Relaxed crystal structures

V3BO6 (Pnma), relaxed in r2SCAN:
{"group": "Pnma", "cell": {"a": 9.927, "b": 8.572, "c": 4.446}, "sites": [["V", "4c", 0.0994, 0.25, 0.022], ["V", "8d", 0.1226, 0.5671, 0.5088], ["B", "4c", 0.2841, 0.25, 0.5834], ["O", "4c", 0.2833, 0.25, 0.2594], ["O", "4c", 0.4219, 0.25, 0.7224], ["O", "8d", 0.0341, 0.0877, 0.2626], ["O", "8d", 0.2162, 0.1111, 0.7262]]}
